Relaxed crystal structures

NbSn2Bi (P4/nmm), relaxed in r2SCAN+rVV10:
{"group": "P4/nmm", "origin": 2, "cell": {"a": 3.379, "c": 19.377}, "sites": [["Nb", "2c", 0.25, 0.25, 0.0366], ["Sn", "2c", 0.25, 0.25, 0.5549], ["Sn", "2c", 0.25, 0.25, 0.877], ["Bi", "2c", 0.25, 0.25, 0.7208]]}

NbSn2Bi (C2/m), relaxed in r2SCAN+rVV10:
{"group": "C2/m", "cell": {"a": 7.093, "b": 15.856, "c": 7.122, "beta": 90.22}, "sites": [["Nb", "4g", 0, 0.0834, 0], ["Nb", "4h", 0, 0.5851, 0.5], ["Sn", "4i", 0.1563, 0, 0.6533], ["Sn", "4i", 0.3474, 0, 0.157], ["Sn", "8j", 0.654, 0.1536, 0.1502], ["Bi", "8j", 0.154, 0.1674, 0.3408]]}

NbSn2Bi (C2/m), relaxed in r2SCAN+rVV10:
{"group": "C2/m", "cell": {"a": 9.776, "b": 5.727, "c": 7.379, "beta": 99.54}, "sites": [["Nb", "4g", 0, 0.2486, 0], ["Sn", "4i", 0.2636, 0, 0.1018], ["Sn", "4i", 0.9313, 0, 0.3161], ["Bi", "4i", 0.6259, 0, 0.3487]]}

NbSn2Bi (P-1), relaxed in r2SCAN+rVV10:
{"group": "P-1", "cell": {"a": 9.851, "b": 5.641, "c": 37.372, "alpha": 85.46, "beta": 89.56, "gamma": 89.96}, "sites": [["Nb", "2i", 0.875, 0.3745, 0.001], ["Nb", "2i", 0.3749, 0.8745, 0.001], ["Nb", "2i", 0.8715, 0.8083, 0.1275], ["Nb", "2i", 0.3707, 0.3072, 0.1275], ["Nb", "2i", 0.1211, 0.5565, 0.1299], ["Nb", "2i", 0.6211, 0.0569, 0.1294], ["Nb", "2i", 0.8665, 0.7379, 0.2587], ["Nb", "2i", 0.3677, 0.239, 0.2589], ["Nb", "2i", 0.1178, -0.0108, 0.2584], ["Nb", "2i", 0.6173, 0.4899, 0.2563], ["Sn", "2i", 0.1242, 0.1136, 0.0215], ["Sn", "2i", 0.6245, 0.6139, 0.0214], ["Sn", "2i", 0.4545, 0.0898, 0.0644], ["Sn", "2i", 0.7917, 0.0921, 0.0644], ["Sn", "2i", 0.9548, 0.59, 0.0645], ["Sn", "2i", 0.2911, 0.5921, 0.0645], ["Sn", "2i", 0.1217, 0.0685, 0.1071], ["Sn", "2i", 0.6217, 0.5685, 0.1071], ["Sn", "2i", 0.8702, 0.2956, 0.1519], ["Sn", "2i", 0.3708, 0.7943, 0.1519], ["Sn", "2i", 0.2008, 0.2685, 0.1934], ["Sn", "2i", 0.5348, 0.2751, 0.1927], ["Sn", "2i", 0.7032, 0.7716, 0.1926], ["Sn", "2i", 0.0374, 0.7777, 0.1934], ["Sn", "2i", 0.869, 0.2501, 0.2334], ["Sn", "2i", 0.367, 0.7537, 0.2338], ["Sn", "2i", 0.1162, 0.4799, 0.2755], ["Sn", "2i", 0.6161, -0.0209, 0.2756], ["Sn", "2i", 0.4352, 0.4937, 0.3199], ["Sn", "2i", 0.7914, 0.4102, 0.3193], ["Bi", "2i", 0.9432, -0.052, 0.3261], ["Bi", "2i", 0.2876, -0.0378, 0.3276], ["Bi", "2i", 0.1317, 0.4026, 0.385], ["Bi", "2i", 0.6183, 0.5005, 0.3828], ["Bi", "2i", 0.3357, 0.7159, 0.4202], ["Bi", "2i", 0.9066, 0.7532, 0.4145], ["Bi", "2i", 0.1149, 0.0477, 0.4525], ["Bi", "2i", 0.6422, 0.0785, 0.4386], ["Bi", "2i", 0.3922, 0.3448, 0.4838], ["Bi", "2i", 0.8416, 0.3783, 0.4776]]}

NbSn2Bi (C2), relaxed in r2SCAN+rVV10:
{"group": "C2", "cell": {"a": 9.759, "b": 5.629, "c": 77.591, "beta": 88.63}, "sites": [["Nb", "4c", -0.006, 0.5006, 0.0316], ["Nb", "4c", 0.2442, 0.7506, 0.0305], ["Nb", "4c", -0.0177, 0.0005, 0.0925], ["Nb", "4c", 0.2321, 0.7506, 0.0936], ["Nb", "4c", -0.0296, 0.0006, 0.1556], ["Nb", "4c", 0.2206, 0.2506, 0.1545], ["Nb", "4c", 0.2086, 0.2506, 0.2177], ["Nb", "4c", -0.0413, 0.5008, 0.2165], ["Nb", "4c", -0.0535, 0.4982, 0.2798], ["Nb", "4c", 0.1978, 0.7498, 0.2794], ["Sn", "4c", 0.3317, 0.0006, 0], ["Sn", "4c", -0.0039, 0.0006, 0.0203], ["Sn", "4c", 0.242, 0.2506, 0.0416], ["Sn", "4c", 0.5698, 0.2504, 0.062], ["Sn", "4c", 0.9066, 0.2508, 0.062], ["Sn", "4c", 0.2342, 0.2506, 0.0824], ["Sn", "4c", -0.0198, 0.5005, 0.1038], ["Sn", "4c", 0.308, 0.5002, 0.124], ["Sn", "4c", 0.6447, 0.501, 0.124], ["Sn", "4c", -0.0275, 0.5006, 0.1444], ["Sn", "4c", 0.2184, 0.7506, 0.1656], ["Sn", "4c", 0.5463, 0.7498, 0.1862], ["Sn", "4c", 0.883, 0.7509, 0.1861], ["Sn", "4c", 0.2106, 0.7509, 0.2067], ["Sn", "4c", -0.0436, 0.0009, 0.2285], ["Sn", "4c", 0.2854, -0.0025, 0.2482], ["Sn", "4c", 0.6199, 0.0041, 0.2482], ["Sn", "4c", -0.0508, -0.0005, 0.2676], ["Sn", "4c", 0.1955, 0.25, 0.2881], ["Sn", "4c", 0.5119, 0.2891, 0.3092], ["Bi", "4c", 0.8568, 0.2511, 0.3123], ["Bi", "4c", 0.198, 0.2131, 0.3452], ["Bi", "4c", 0.531, 0.2124, 0.3464], ["Bi", "4c", 0.8538, 0.2224, 0.384], ["Bi", "4c", 0.1868, 0.2225, 0.3841], ["Bi", "4c", 0.5144, 0.2199, 0.4227], ["Bi", "4c", 0.8476, 0.2198, 0.4229], ["Bi", "4c", 0.1738, 0.2206, 0.4613], ["Bi", "4c", 0.507, 0.2205, 0.4615], ["Bi", "4c", 0.8334, 0.2204, 0.4999]]}

NbSn2Bi (C2/m), relaxed in r2SCAN+rVV10:
{"group": "C2/m", "cell": {"a": 9.821, "b": 9.76, "c": 43.056, "beta": 91.18}, "sites": [["Nb", "8j", 0.2231, 0.2494, 0.7099], ["Nb", "8j", 0.229, 0.2499, 0.7737], ["Nb", "8j", 0.2351, 0.2501, 0.8388], ["Nb", "8j", 0.2411, 0.25, 0.903], ["Nb", "8j", 0.2471, 0.25, 0.9678], ["Sn", "4g", 0, 0.3408, 0], ["Sn", "4i", 0.134, 0, 0.7428], ["Sn", "4i", 0.1462, 0, 0.8711], ["Sn", "4i", 0.159, 0, 0], ["Sn", "4i", 0.1699, 0, 0.1289], ["Sn", "4i", 0.1806, 0, 0.2572], ["Sn", "4i", 0.3157, 0, 0.6824], ["Sn", "4i", 0.3217, 0, 0.8067], ["Sn", "4i", 0.3342, 0, 0.9355], ["Sn", "4i", 0.346, 0, 0.0645], ["Sn", "4i", 0.358, 0, 0.1934], ["Sn", "4i", 0.3792, 0, 0.3158], ["Sn", "8j", 0.0059, 0.1602, 0.0645], ["Sn", "8j", 0.0119, 0.3415, 0.129], ["Sn", "8j", 0.0179, 0.1588, 0.1929], ["Sn", "8j", 0.0237, 0.3438, 0.2566], ["Bi", "4i", 0.2272, 0, 0.6099], ["Bi", "4i", 0.2363, 0, 0.4603], ["Bi", "4i", 0.2716, 0, 0.5373], ["Bi", "4i", 0.2759, 0, 0.3866], ["Bi", "8j", 0.0279, 0.2502, 0.6083], ["Bi", "8j", 0.0304, 0.1601, 0.3199], ["Bi", "8j", 0.0347, 0.2458, 0.4625]]}

NbSn2 (I4/mcm), relaxed in r2SCAN+rVV10:
{"group": "I4/mcm", "cell": {"a": 6.928, "c": 5.555}, "sites": [["Nb", "4a", 0, 0, 0.25], ["Sn", "8h", 0.1599, 0.6599, 0]]}

NbSn2Bi (Fmmm), relaxed in r2SCAN+rVV10:
{"group": "Fmmm", "cell": {"a": 5.615, "b": 9.934, "c": 15.179}, "sites": [["Nb", "8f", 0.25, 0.25, 0.25], ["Sn", "16m", 0, 0.1503, 0.095], ["Bi", "8i", 0, 0, 0.323]]}

NbSn2Bi (Pbcm), relaxed in r2SCAN+rVV10:
{"group": "Pbcm", "cell": {"a": 9.693, "b": 7.061, "c": 5.765}, "sites": [["Nb", "4c", 0.1741, 0.25, 0], ["Sn", "4d", 0.0644, 0.5828, 0.25], ["Sn", "4d", 0.2655, 0.9101, 0.25], ["Bi", "4d", 0.409, 0.4097, 0.25]]}

NbSn2Bi (P-1), relaxed in r2SCAN+rVV10:
{"group": "P-1", "cell": {"a": 5.7, "b": 5.726, "c": 21.251, "alpha": 82.24, "beta": 89.42, "gamma": 60.82}, "sites": [["Nb", "2i", 0.1874, 0.3948, 0.2714], ["Nb", "2i", 0.1885, 0.8954, 0.2729], ["Nb", "2i", 0.2506, 0.2488, 0.5021], ["Sn", "2i", 0.0571, 0.6572, 0.3871], ["Sn", "2i", 0.1528, 0.6407, 0.0223], ["Sn", "2i", 0.2612, 0.7243, 0.5405], ["Sn", "2i", 0.2998, 0.6323, 0.6846], ["Sn", "2i", 0.3186, 0.0861, 0.7555], ["Sn", "2i", 0.381, 0.9863, 0.3874], ["Bi", "2i", 0.02, 0.6967, 0.845], ["Bi", "2i", 0.3619, 0.6245, 0.1585], ["Bi", "2i", 0.3941, 0.9466, 0.9412]]}
